Relaxed structures from a DFT study of the Σ9 (114)[1-10] symmetric tilt grain boundary in L12 Al3Sc

They can include metastable forms and reference structures, such as a clean host or a free molecule. Learned potentials proposed many of the starting structures, and made any amorphous part.

One form of the boundary (84 Al and 28 Sc atoms), relaxed in r2SCAN:
112
Lattice="5.7793 0 0 0 12.2598 0 0 0 27.8282" pbc="T T T"
Al 0.001 5.408 0.239
Al 2.889 5.408 0.239
Sc 4.335 0.63 0.715
Al 1.445 0.607 0.756
Al 2.891 8.168 1.264
Al 5.778 8.168 1.264
Sc 1.445 3.334 1.652
Al 4.335 3.357 1.656
Al 2.916 10.855 2.32
Al 5.753 10.855 2.32
Al 1.445 6.112 2.644
Sc 4.335 6.168 2.644
Al 2.921 1.24 3.119
Al 5.748 1.24 3.119
Sc 1.445 8.786 3.671
Al 4.335 8.845 3.844
Al 2.893 4.16 3.966
Al 5.776 4.16 3.966
Al 1.445 11.504 4.696
Sc 1.445 2.121 5.303
Al 4.335 2.208 5.313
Al 2.923 6.766 5.29
Al 5.747 6.766 5.29
Sc 4.335 11.555 5.254
Al 2.894 4.199 6.616
Al 5.775 4.199 6.616
Sc 1.445 8.942 6.795
Al 4.335 8.941 6.764
Al 2.929 1.336 7.506
Al 5.74 1.336 7.506
Al 1.445 6.206 7.885
Sc 4.335 6.237 7.915
Al 2.916 10.954 8.244
Al 5.753 10.954 8.244
Sc 1.445 3.434 8.937
Al 4.335 3.432 8.908
Al 0.002 8.261 9.273
Al 2.888 8.261 9.273
Al 1.445 0.708 9.854
Sc 4.335 0.712 9.888
Al 0.002 5.506 10.32
Al 2.887 5.506 10.32
Sc 1.445 10.26 10.749
Al 4.335 10.251 10.699
Al 2.897 2.769 11.313
Al 5.772 2.769 11.313
Al 1.445 7.541 11.729
Sc 4.335 7.553 11.724
Al 2.891 0.039 12.249
Al 5.778 0.039 12.249
Sc 1.445 4.8 12.747
Al 4.335 4.813 12.744
Al 0.006 9.58 13.173
Al 2.884 9.58 13.173
Al 1.445 2.083 13.74
Sc 4.335 2.088 13.723
Al 2.89 6.852 14.153
Al 5.779 6.852 14.153
Sc 1.445 11.63 14.629
Al 4.335 11.653 14.67
Al 0.001 4.091 15.178
Al 2.889 4.091 15.178
Al 1.445 8.903 15.57
Sc 4.335 8.926 15.567
Al 0.026 1.405 16.234
Al 2.863 1.405 16.234
Sc 1.445 6.092 16.559
Al 4.335 6.148 16.558
Al 0.031 11.02 17.033
Al 2.858 11.02 17.033
Sc 4.335 3.474 17.585
Al 1.445 3.415 17.758
Al 0.003 8.1 17.88
Al 2.886 8.1 17.88
Al 4.335 0.756 18.61
Sc 1.445 0.704 19.169
Al 0.033 5.494 19.204
Al 2.857 5.494 19.204
Al 1.445 10.052 19.227
Sc 4.335 10.139 19.217
Al 0.005 8.061 20.53
Al 2.885 8.061 20.53
Al 1.445 3.318 20.678
Sc 4.335 3.318 20.71
Al 0.039 10.923 21.42
Al 2.85 10.923 21.42
Sc 1.445 6.023 21.829
Al 4.335 6.054 21.799
Al 0.026 1.306 22.158
Al 2.864 1.306 22.158
Al 1.445 8.828 22.822
Sc 4.335 8.826 22.851
Al 2.891 3.999 23.187
Al 5.778 3.999 23.187
Sc 1.445 11.548 23.802
Al 4.335 11.552 23.768
Al 2.892 6.754 24.234
Al 5.777 6.754 24.234
Al 1.445 2.009 24.613
Sc 4.335 1.999 24.663
Al 0.007 9.491 25.227
Al 2.882 9.491 25.227
Sc 1.445 4.707 25.638
Al 4.335 4.719 25.643
Al 0.001 12.221 26.163
Al 2.889 12.221 26.163
Al 1.445 7.446 26.658
Sc 4.335 7.46 26.661
Al 2.896 2.68 27.087
Al 5.773 2.68 27.087
Sc 1.445 10.172 27.638
Al 4.335 10.177 27.654

One form of the boundary (84 Al and 28 Sc atoms), relaxed in r2SCAN:
112
Lattice="5.7793 0 0 0 12.2598 0 0 0 27.5755" pbc="T T T"
Al 1.445 4.761 0.239
Al 4.334 4.761 0.239
Al 0 0 0.753
Sc 2.89 0 0.753
Al 1.445 7.498 1.267
Al 4.334 7.498 1.267
Al 2.89 2.716 1.644
Sc 0 2.695 1.65
Al 1.452 10.224 2.274
Al 4.327 10.224 2.274
Al 0 5.46 2.662
Sc 2.89 5.457 2.671
Al 1.443 0.636 3.167
Al 4.336 0.636 3.167
Sc 0 8.216 3.709
Al 2.89 8.207 3.708
Al 1.433 3.371 3.986
Al 4.347 3.371 3.986
Al 0 10.843 4.808
Sc 2.89 10.893 4.774
Al 1.428 6.227 5.084
Al 4.351 6.227 5.084
Sc 0 1.293 5.511
Al 2.89 1.353 5.487
Sc 2.89 4.17 6.206
Al 1.462 8.877 6.246
Al 4.318 8.877 6.246
Al 0 4.127 6.268
Al 1.474 2.228 7.647
Al 4.305 2.228 7.647
Sc 0 6.676 7.647
Al 2.89 6.825 7.647
Al 1.483 11.571 7.647
Al 4.296 11.571 7.647
Al 0 4.127 9.026
Al 1.462 8.877 9.048
Al 4.318 8.877 9.048
Sc 2.89 4.17 9.089
Sc 0 1.293 9.783
Al 2.89 1.353 9.808
Al 1.428 6.227 10.211
Al 4.351 6.227 10.211
Al 0 10.843 10.486
Sc 2.89 10.893 10.52
Al 1.433 3.371 11.308
Al 4.347 3.371 11.308
Sc 0 8.216 11.585
Al 2.89 8.207 11.586
Al 1.443 0.636 12.127
Al 4.336 0.636 12.127
Al 0 5.46 12.632
Sc 2.89 5.457 12.623
Al 1.452 10.224 13.02
Al 4.327 10.224 13.02
Sc 0 2.695 13.644
Al 2.89 2.716 13.65
Al 1.445 7.498 14.027
Al 4.334 7.498 14.027
Al 0 0 14.541
Sc 2.89 0 14.541
Al 1.445 4.761 15.055
Al 4.334 4.761 15.055
Al 2.89 9.544 15.432
Sc 0 9.565 15.438
Al 1.452 2.036 16.062
Al 4.327 2.036 16.062
Al 0 6.8 16.45
Sc 2.89 6.803 16.459
Al 1.443 11.624 16.955
Al 4.336 11.624 16.955
Sc 0 4.044 17.497
Al 2.89 4.053 17.496
Al 1.433 8.889 17.774
Al 4.347 8.889 17.774
Al 0 1.417 18.596
Sc 2.89 1.366 18.562
Al 1.428 6.033 18.871
Al 4.351 6.033 18.871
Al 2.89 10.907 19.274
Sc 0 10.967 19.299
Al 1.462 3.383 20.034
Al 4.318 3.383 20.034
Sc 2.89 8.09 19.993
Al 0 8.133 20.056
Al 1.483 0.689 21.435
Al 4.296 0.689 21.435
Al 2.89 5.434 21.435
Sc 0 5.584 21.435
Al 1.474 10.032 21.435
Al 4.305 10.032 21.435
Al 1.462 3.383 22.836
Al 4.318 3.383 22.836
Al 0 8.133 22.814
Sc 2.89 8.09 22.876
Al 2.89 10.907 23.595
Sc 0 10.967 23.571
Al 1.428 6.033 23.998
Al 4.351 6.033 23.998
Al 0 1.417 24.274
Sc 2.89 1.366 24.308
Al 1.433 8.889 25.096
Al 4.347 8.889 25.096
Sc 0 4.044 25.373
Al 2.89 4.053 25.374
Al 1.443 11.624 25.915
Al 4.336 11.624 25.915
Al 0 6.8 26.42
Sc 2.89 6.803 26.411
Al 1.452 2.036 26.808
Al 4.327 2.036 26.808
Al 2.89 9.544 27.438
Sc 0 9.565 27.432

One form of the boundary (84 Al and 28 Sc atoms), relaxed in r2SCAN:
112
Lattice="5.7793 0 0 0 12.2598 0 0 0 27.7854" pbc="T T T"
Al 1.447 3.78 0.275
Al 4.332 3.78 0.275
Al 0 11.299 0.719
Sc 2.89 11.309 0.737
Al 1.441 6.492 1.13
Al 4.338 6.492 1.13
Sc 0 1.754 1.75
Al 2.89 1.761 1.774
Al 1.441 9.263 2.085
Al 4.338 9.263 2.085
Al 0 4.483 2.665
Sc 2.89 4.47 2.658
Al 1.434 11.995 3.216
Al 4.345 11.995 3.216
Sc 0 7.211 3.412
Al 2.89 7.17 3.474
Al 1.479 2.506 4.272
Al 4.301 2.506 4.272
Al 0 9.861 4.524
Sc 2.89 9.852 4.458
Al 2.89 4.697 5.521
Sc 0 0.388 5.733
Sc 0 4.843 5.717
Al 2.89 0.461 5.802
Al 1.488 7.492 5.776
Al 4.292 7.492 5.776
Al 1.389 10.155 6.833
Al 4.39 10.155 6.833
Al 1.489 2.744 7.123
Al 4.29 2.744 7.123
Al 2.89 8.07 7.994
Sc 0 7.807 8.129
Al 1.474 0.202 8.315
Al 4.306 0.202 8.315
Sc 2.89 5.109 8.426
Al 0 5.058 8.751
Al 1.461 9.878 9.466
Al 4.318 9.878 9.466
Al 2.89 2.324 9.61
Sc 0 2.313 9.676
Al 1.47 7.055 10.31
Al 4.31 7.055 10.31
Al 0 11.896 10.786
Sc 2.89 11.919 10.805
Al 1.464 4.366 11.101
Al 4.315 4.366 11.101
Sc 0 9.133 11.777
Al 2.89 9.154 11.777
Al 1.445 1.679 12.156
Al 4.334 1.679 12.156
Al 0 6.407 12.643
Sc 2.89 6.42 12.671
Al 1.441 11.191 13.21
Al 4.338 11.191 13.21
Sc 0 3.7 13.586
Al 2.89 3.686 13.579
Al 1.447 8.479 14.167
Al 4.332 8.479 14.167
Al 0 0.96 14.611
Sc 2.89 0.951 14.629
Al 1.441 5.768 15.022
Al 4.338 5.768 15.022
Sc 0 10.506 15.643
Al 2.89 10.499 15.667
Al 1.441 2.997 15.977
Al 4.338 2.997 15.977
Al 0 7.777 16.557
Sc 2.89 7.79 16.551
Al 1.434 0.265 17.109
Al 4.345 0.265 17.109
Sc 0 5.049 17.304
Al 2.89 5.089 17.367
Al 1.479 9.754 18.165
Al 4.301 9.754 18.165
Al 0 2.399 18.417
Sc 2.89 2.408 18.351
Al 2.89 7.563 19.414
Sc 0 7.417 19.609
Sc 0 11.872 19.625
Al 1.488 4.767 19.668
Al 4.292 4.767 19.668
Al 2.89 11.799 19.694
Al 1.389 2.105 20.726
Al 4.39 2.105 20.726
Al 1.489 9.516 21.016
Al 4.29 9.516 21.016
Al 2.89 4.19 21.887
Sc 0 4.453 22.022
Al 1.474 12.057 22.207
Al 4.306 12.057 22.207
Sc 2.89 7.151 22.319
Al 0 7.202 22.643
Al 1.461 2.382 23.359
Al 4.318 2.382 23.359
Al 2.89 9.935 23.503
Sc 0 9.947 23.569
Al 1.47 5.205 24.202
Al 4.31 5.205 24.202
Sc 2.89 0.341 24.697
Al 0 0.364 24.679
Al 1.464 7.893 24.994
Al 4.315 7.893 24.994
Sc 0 3.127 25.67
Al 2.89 3.106 25.67
Al 1.445 10.581 26.049
Al 4.334 10.581 26.049
Al 0 5.853 26.535
Sc 2.89 5.84 26.564
Al 1.441 1.069 27.103
Al 4.338 1.069 27.103
Sc 0 8.56 27.479
Al 2.89 8.574 27.471

One form of the boundary (84 Al and 28 Sc atoms), relaxed in r2SCAN:
112
Lattice="5.7793 0 0 0 12.2598 0 0 0 27.3746" pbc="T T T"
Al 1.444 3.583 0.221
Al 4.336 3.583 0.221
Al 0 11.084 0.785
Sc 2.89 11.091 0.793
Al 1.441 6.3 1.098
Al 4.339 6.3 1.098
Al 2.89 1.556 1.735
Sc 0 1.542 1.75
Al 1.448 9.043 2.144
Al 4.331 9.043 2.144
Al 0 4.319 2.534
Sc 2.89 4.264 2.553
Al 1.451 11.778 3.301
Al 4.329 11.778 3.301
Al 2.89 6.92 3.415
Sc 0 7.023 3.469
Al 1.512 2.357 4.152
Al 4.267 2.357 4.152
Sc 2.89 9.432 4.617
Al 0 9.72 4.596
Al 2.89 4.517 5.36
Sc 0 4.53 5.481
Al 2.89 0.489 5.747
Sc 0 0.589 5.71
Al 1.577 6.852 5.809
Al 4.203 6.852 5.809
Al 1.421 10.553 6.725
Al 4.358 10.553 6.725
Al 1.534 2.795 7.033
Al 4.246 2.795 7.033
Sc 0 8.17 7.663
Al 2.89 8.329 7.661
Sc 2.89 5.258 8.196
Al 1.476 0.409 8.264
Al 4.304 0.409 8.264
Al 0 5.324 8.459
Al 1.459 10.051 9.287
Al 4.321 10.051 9.287
Sc 0 2.536 9.504
Al 2.89 2.526 9.509
Al 1.456 7.292 9.99
Al 4.323 7.292 9.99
Al 0 12.095 10.644
Sc 2.89 12.098 10.673
Al 1.456 4.601 10.883
Al 4.323 4.601 10.883
Sc 0 9.333 11.563
Al 2.89 9.348 11.555
Al 1.445 1.889 11.995
Al 4.335 1.889 11.995
Al 0 6.602 12.374
Sc 2.89 6.632 12.398
Al 1.437 11.399 13.038
Al 4.342 11.399 13.038
Sc 0 3.902 13.397
Al 2.89 3.903 13.386
Al 1.444 8.677 13.908
Al 4.336 8.677 13.908
Al 0 1.176 14.472
Sc 2.89 1.169 14.48
Al 1.441 5.96 14.786
Al 4.339 5.96 14.786
Sc 0 10.718 15.438
Al 2.89 10.704 15.423
Al 1.448 3.217 15.831
Al 4.331 3.217 15.831
Al 0 7.941 16.221
Sc 2.89 7.996 16.241
Al 1.451 0.482 16.988
Al 4.329 0.482 16.988
Al 2.89 5.34 17.102
Sc 0 5.236 17.157
Al 1.512 9.903 17.84
Al 4.267 9.903 17.84
Al 0 2.54 18.284
Sc 2.89 2.828 18.305
Al 2.89 7.742 19.048
Sc 0 7.73 19.169
Sc 0 11.671 19.397
Al 2.89 11.771 19.434
Al 1.577 5.408 19.497
Al 4.203 5.408 19.497
Al 1.421 1.707 20.412
Al 4.358 1.707 20.412
Al 1.534 9.465 20.72
Al 4.246 9.465 20.72
Al 2.89 3.931 21.348
Sc 0 4.09 21.351
Sc 2.89 7.002 21.883
Al 1.476 11.851 21.952
Al 4.304 11.851 21.952
Al 0 6.936 22.147
Al 1.459 2.209 22.974
Al 4.321 2.209 22.974
Sc 0 9.723 23.191
Al 2.89 9.734 23.197
Al 1.456 4.968 23.678
Al 4.323 4.968 23.678
Al 0 0.164 24.331
Sc 2.89 0.162 24.36
Al 1.456 7.659 24.57
Al 4.323 7.659 24.57
Al 2.89 2.912 25.243
Sc 0 2.927 25.25
Al 1.445 10.371 25.682
Al 4.335 10.371 25.682
Sc 2.89 5.628 26.085
Al 0 5.658 26.061
Al 1.437 0.86 26.726
Al 4.342 0.86 26.726
Sc 0 8.358 27.085
Al 2.89 8.356 27.073

One form of the boundary (144 Al and 48 Sc atoms), relaxed in r2SCAN:
192
Lattice="11.5587 0 0 0 12.2598 0 0 0 24.1089" pbc="T T T"
Al 0.001 2.765 0.299
Al 2.886 2.763 0.299
Al 5.782 2.764 0.301
Al 8.669 2.766 0.3
Sc 1.445 10.201 0.712
Al 4.334 10.191 0.732
Sc 7.224 10.197 0.713
Al 10.114 10.188 0.742
Al 2.891 5.492 1.291
Al 5.778 5.492 1.286
Al 8.67 5.504 1.289
Al 11.557 5.505 1.294
Al 1.444 0.67 1.716
Sc 4.334 0.689 1.678
Al 7.225 0.673 1.713
Sc 10.113 0.693 1.673
Al 0.016 8.191 2.315
Al 2.894 8.175 2.293
Al 5.776 8.176 2.291
Al 8.652 8.19 2.314
Al 10.115 3.43 2.75
Sc 1.44 3.503 2.719
Sc 7.229 3.504 2.721
Al 4.334 3.437 2.753
Al 0.039 10.826 3.095
Al 2.884 10.841 3.093
Al 5.781 10.843 3.092
Al 8.629 10.826 3.096
Sc 10.113 6.13 3.735
Sc 4.336 6.132 3.761
Al 1.443 6.295 3.888
Al 7.226 6.293 3.887
Al 0.014 1.405 4.026
Al 2.867 1.425 4.025
Al 5.801 1.426 4.025
Al 8.655 1.406 4.025
Al 2.834 4.033 5.344
Al 5.834 4.033 5.344
Al 0.046 4.092 5.344
Al 8.625 4.092 5.344
Al 8.808 8.463 5.344
Al 11.43 8.457 5.344
Sc 2.793 8.664 5.344
Sc 5.886 8.664 5.344
Al 1.445 11.487 5.344
Al 7.222 11.494 5.344
Sc 4.334 11.639 5.344
Sc 10.113 11.574 5.344
Al 0.014 1.405 6.662
Al 2.867 1.425 6.662
Al 5.801 1.426 6.662
Al 8.655 1.406 6.662
Al 1.443 6.295 6.8
Al 7.226 6.293 6.8
Sc 4.336 6.132 6.926
Sc 10.113 6.13 6.952
Al 0.039 10.826 7.592
Al 2.884 10.841 7.594
Al 5.781 10.843 7.595
Al 8.629 10.826 7.591
Al 4.334 3.437 7.935
Al 10.115 3.43 7.938
Sc 1.44 3.503 7.968
Sc 7.229 3.504 7.966
Al 0.016 8.191 8.372
Al 2.894 8.175 8.395
Al 5.776 8.176 8.396
Al 8.652 8.19 8.374
Al 1.444 0.67 8.971
Sc 4.334 0.689 9.009
Al 7.225 0.673 8.975
Sc 10.113 0.693 9.014
Al 2.891 5.492 9.396
Al 5.778 5.492 9.401
Al 8.67 5.504 9.398
Al 11.557 5.505 9.393
Al 10.114 10.188 9.946
Sc 1.445 10.201 9.975
Al 4.334 10.191 9.955
Sc 7.224 10.197 9.974
Al 0.001 2.765 10.389
Al 2.886 2.763 10.388
Al 5.782 2.764 10.386
Al 8.669 2.766 10.387
Al 1.446 7.48 10.845
Sc 4.331 7.471 10.904
Al 7.224 7.48 10.854
Sc 10.118 7.471 10.916
Al 0 0 11.371
Al 2.89 0.002 11.372
Al 5.779 0 11.371
Al 8.668 12.258 11.37
Sc 1.44 4.789 11.826
Sc 7.228 4.789 11.838
Al 4.335 4.78 11.888
Al 10.113 4.78 11.897
Al -0.001 9.495 12.353
Al 2.89 9.494 12.354
Al 5.777 9.496 12.355
Al 8.672 9.496 12.354
Al 1.444 2.072 12.796
Sc 4.335 2.063 12.768
Al 7.225 2.069 12.786
Sc 10.114 2.059 12.767
Al 0.002 6.755 13.349
Al 2.888 6.755 13.344
Al 5.78 6.768 13.341
Al 8.667 6.768 13.345
Sc 1.446 11.567 13.728
Sc 7.225 11.571 13.733
Al 4.334 11.587 13.767
Al 10.115 11.589 13.77
Al 5.782 4.084 14.345
Al 8.665 4.085 14.347
Al 2.907 4.07 14.368
Al 11.543 4.069 14.369
Al 1.444 8.829 14.804
Sc 4.329 8.756 14.775
Al 7.225 8.823 14.807
Sc 10.119 8.757 14.774
Al 5.778 1.417 15.147
Al 8.675 1.419 15.148
Al 11.52 1.433 15.15
Al 2.929 1.434 15.15
Sc 1.445 6.13 15.79
Sc 7.222 6.128 15.815
Al 4.332 5.966 15.941
Al 10.115 5.965 15.942
Al 5.758 10.834 16.079
Al 8.692 10.834 16.079
Al 2.904 10.854 16.08
Al 11.545 10.855 16.08
Sc 7.225 0.621 17.398
Sc 1.446 0.686 17.398
Al 4.336 0.766 17.398
Al 10.113 0.772 17.398
Sc 5.673 3.595 17.398
Sc 8.765 3.596 17.398
Al 0.129 3.803 17.398
Al 2.751 3.796 17.398
Al 2.934 8.167 17.398
Al 5.724 8.227 17.398
Al 8.725 8.227 17.398
Al 11.512 8.167 17.398
Al 5.758 10.834 18.717
Al 8.692 10.834 18.717
Al 2.904 10.854 18.716
Al 11.545 10.855 18.716
Al 4.332 5.966 18.855
Al 10.115 5.965 18.854
Sc 1.445 6.13 19.007
Sc 7.222 6.128 18.981
Al 2.929 1.434 19.646
Al 5.778 1.417 19.649
Al 8.675 1.419 19.649
Al 11.52 1.433 19.646
Al 1.444 8.829 19.992
Sc 4.329 8.756 20.021
Al 7.225 8.823 19.989
Sc 10.119 8.757 20.022
Al 2.907 4.07 20.428
Al 8.665 4.085 20.449
Al 11.543 4.069 20.427
Al 5.782 4.084 20.451
Al 4.334 11.587 21.029
Al 10.115 11.589 21.026
Sc 1.446 11.567 21.068
Sc 7.225 11.571 21.064
Al 0.002 6.755 21.447
Al 2.888 6.755 21.453
Al 5.78 6.768 21.455
Al 8.667 6.768 21.451
Al 1.444 2.072 22
Sc 4.335 2.063 22.029
Al 7.225 2.069 22.01
Sc 10.114 2.059 22.029
Al -0.001 9.495 22.443
Al 2.89 9.494 22.442
Al 5.777 9.496 22.441
Al 8.672 9.496 22.442
Al 4.335 4.78 22.909
Al 10.113 4.78 22.899
Sc 1.44 4.789 22.97
Sc 7.228 4.789 22.959
Al 0 0 23.425
Al 2.89 0.002 23.425
Al 5.779 0 23.425
Al 8.668 12.258 23.426
Sc 4.331 7.471 23.892
Al 7.224 7.48 23.942
Sc 10.118 7.471 23.88
Al 1.446 7.48 23.951

The cleaved cell (84 Al and 28 Sc atoms), relaxed in r2SCAN:
112
Lattice="5.7793 0 0 0 12.2598 0 0 0 40.8282" pbc="T T F"
Sc 1.446 8.822 6.655
Al 4.336 9.04 6.711
Al 0.073 1.335 7.208
Al 2.819 1.335 7.208
Sc 4.336 6.215 7.522
Al 1.446 6.216 7.716
Al 0.016 10.938 7.997
Al 2.876 10.938 7.997
Al 4.336 3.409 8.365
Sc 1.446 3.449 8.534
Al 2.904 8.217 9.042
Al 5.768 8.217 9.042
Al 1.446 0.706 9.571
Sc 4.336 0.679 9.554
Al 2.901 5.479 9.978
Al 5.771 5.479 9.978
Sc 1.446 10.24 10.525
Al 4.336 10.242 10.452
Al 2.904 2.773 10.946
Al 5.768 2.773 10.946
Al 1.446 7.515 11.455
Sc 4.336 7.526 11.467
Al 2.898 0.04 11.955
Al 5.774 0.04 11.955
Sc 1.446 4.791 12.439
Al 4.336 4.805 12.437
Al 0.006 9.575 12.906
Al 2.887 9.575 12.906
Al 1.446 2.085 13.416
Sc 4.336 2.1 13.397
Al 0.004 6.843 13.872
Al 2.889 6.843 13.872
Sc 1.446 11.638 14.346
Al 4.336 11.664 14.383
Al 0.005 4.085 14.878
Al 2.887 4.085 14.878
Al 1.446 8.902 15.291
Sc 4.336 8.928 15.297
Al 0.023 1.412 15.934
Al 2.869 1.412 15.934
Sc 1.446 6.087 16.276
Al 4.336 6.144 16.266
Al 0.031 11.03 16.75
Al 2.862 11.03 16.75
Sc 4.336 3.473 17.299
Al 1.446 3.41 17.46
Al 0.005 8.096 17.598
Al 2.888 8.096 17.598
Al 4.336 0.769 18.341
Sc 1.446 0.703 18.905
Al 0.036 5.496 18.917
Al 2.856 5.496 18.917
Al 1.446 10.053 18.94
Sc 4.336 10.139 18.928
Al 0.003 8.066 20.248
Al 2.889 8.066 20.248
Al 1.446 3.328 20.388
Sc 4.336 3.326 20.423
Al 0.038 10.925 21.131
Al 2.855 10.925 21.131
Sc 1.446 6.029 21.547
Al 4.336 6.063 21.515
Al 0.024 1.309 21.865
Al 2.868 1.309 21.865
Al 1.446 8.834 22.536
Sc 4.336 8.833 22.576
Al 2.896 4.004 22.9
Al 5.776 4.004 22.9
Sc 1.446 11.553 23.511
Al 4.336 11.558 23.483
Al 0.002 6.76 23.952
Al 2.891 6.76 23.952
Al 1.446 2.011 24.328
Sc 4.336 2 24.367
Al 0.011 9.499 24.951
Al 2.882 9.499 24.951
Sc 1.446 4.712 25.347
Al 4.336 4.717 25.346
Al 0.003 12.231 25.885
Al 2.89 12.231 25.885
Al 1.446 7.451 26.374
Sc 4.336 7.46 26.38
Al 0 2.669 26.791
Al 2.893 2.669 26.791
Sc 1.446 10.179 27.367
Al 4.336 10.184 27.353
Al 0.003 5.397 27.763
Al 2.889 5.397 27.763
Al 1.446 0.622 28.319
Sc 4.336 0.641 28.299
Al 2.899 8.165 28.829
Al 5.773 8.165 28.829
Sc 1.446 3.346 29.168
Al 4.336 3.363 29.196
Al 2.903 10.859 29.816
Al 5.769 10.859 29.816
Sc 4.336 6.081 30.112
Al 1.446 6.098 30.188
Al 2.902 1.362 30.711
Al 5.77 1.362 30.711
Sc 1.446 8.817 31.276
Al 4.336 8.754 31.488
Al 0.01 4.074 31.552
Al 2.882 4.074 31.552
Al 1.446 11.628 32.064
Sc 4.336 11.661 32.237
Al 0.059 6.655 32.621
Al 2.834 6.655 32.621
Sc 1.446 2.035 33.114
Al 4.336 2.289 33.197
Al 0.071 4.471 34.174
Al 2.821 4.471 34.174

The cleaved cell (84 Al and 28 Sc atoms), relaxed in r2SCAN:
112
Lattice="5.7793 0 0 0 12.2598 0 0 0 40.8282" pbc="T T F"
Al 0.098 6.776 6.553
Al 2.795 6.776 6.553
Al 0.024 4.111 7.382
Al 2.869 4.111 7.382
Al 4.336 8.946 7.713
Sc 1.446 8.865 7.867
Al 2.915 1.447 8.277
Al 5.757 1.447 8.277
Al 1.446 6.134 8.893
Sc 4.336 6.146 8.865
Al 2.905 10.996 9.103
Al 5.766 10.996 9.103
Sc 1.446 3.431 9.836
Al 4.336 3.434 9.761
Al 2.907 8.231 10.233
Al 5.765 8.231 10.233
Al 1.446 0.71 10.682
Sc 4.336 0.72 10.714
Al 2.899 5.475 11.252
Al 5.773 5.475 11.252
Al 4.336 10.265 11.614
Sc 1.446 10.268 11.652
Al 2.894 2.747 12.195
Al 5.778 2.747 12.195
Al 1.446 7.542 12.661
Sc 4.336 7.543 12.658
Al 0.003 0.049 13.126
Al 2.89 0.049 13.126
Sc 1.446 4.785 13.665
Al 4.336 4.801 13.665
Al 0.006 9.591 14.081
Al 2.886 9.591 14.081
Al 1.446 2.075 14.637
Sc 4.336 2.084 14.617
Al 0.004 6.855 15.068
Al 2.889 6.855 15.068
Sc 1.446 11.637 15.531
Al 4.336 11.657 15.567
Al 0.003 4.081 16.093
Al 2.89 4.081 16.093
Al 1.446 8.912 16.478
Sc 4.336 8.931 16.476
Al 0.024 1.407 17.145
Al 2.869 1.407 17.145
Sc 1.446 6.097 17.469
Al 4.336 6.149 17.478
Al 0.032 11.028 17.946
Al 2.861 11.028 17.946
Sc 4.336 3.472 18.507
Al 1.446 3.414 18.661
Al 0.006 8.109 18.79
Al 2.886 8.109 18.79
Al 4.336 0.764 19.537
Sc 1.446 0.707 20.116
Al 0.037 5.5 20.119
Al 2.856 5.5 20.119
Al 1.446 10.061 20.136
Sc 4.336 10.145 20.131
Al 0.004 8.071 21.443
Al 2.888 8.071 21.443
Al 1.446 3.339 21.587
Sc 4.336 3.333 21.632
Al 0.038 10.944 22.329
Al 2.854 10.944 22.329
Sc 1.446 6.039 22.743
Al 4.336 6.07 22.715
Al 0.027 1.325 23.08
Al 2.866 1.325 23.08
Al 1.446 8.847 23.733
Sc 4.336 8.846 23.762
Al 2.895 4.021 24.112
Al 5.777 4.021 24.112
Sc 1.446 11.569 24.705
Al 4.336 11.575 24.684
Al 2.893 6.77 25.153
Al 5.779 6.77 25.153
Al 1.446 2.032 25.543
Sc 4.336 2.025 25.58
Al 0.005 9.512 26.141
Al 2.887 9.512 26.141
Sc 1.446 4.735 26.568
Al 4.336 4.735 26.577
Al 0.001 12.245 27.075
Al 2.891 12.245 27.075
Al 1.446 7.455 27.573
Sc 4.336 7.464 27.575
Al 2.894 2.703 28.02
Al 5.778 2.703 28.02
Sc 1.446 10.183 28.541
Al 4.336 10.18 28.549
Al 0.007 5.422 29.034
Al 2.885 5.422 29.034
Al 1.446 0.644 29.487
Sc 4.336 0.658 29.465
Al 0.007 8.133 30.024
Al 2.886 8.133 30.024
Sc 1.446 3.345 30.413
Al 4.336 3.38 30.481
Al 2.898 10.862 30.961
Al 5.773 10.862 30.961
Al 1.446 6.057 31.549
Sc 4.336 6.101 31.462
Al 2.921 1.35 31.907
Al 5.751 1.35 31.907
Al 4.336 8.876 32.324
Sc 1.446 8.812 32.44
Al 2.895 4.049 32.957
Al 5.777 4.049 32.957
Al 1.446 11.57 33.22
Sc 4.336 11.585 33.391
Al 4.336 2.144 34.248
Sc 1.446 1.93 34.276
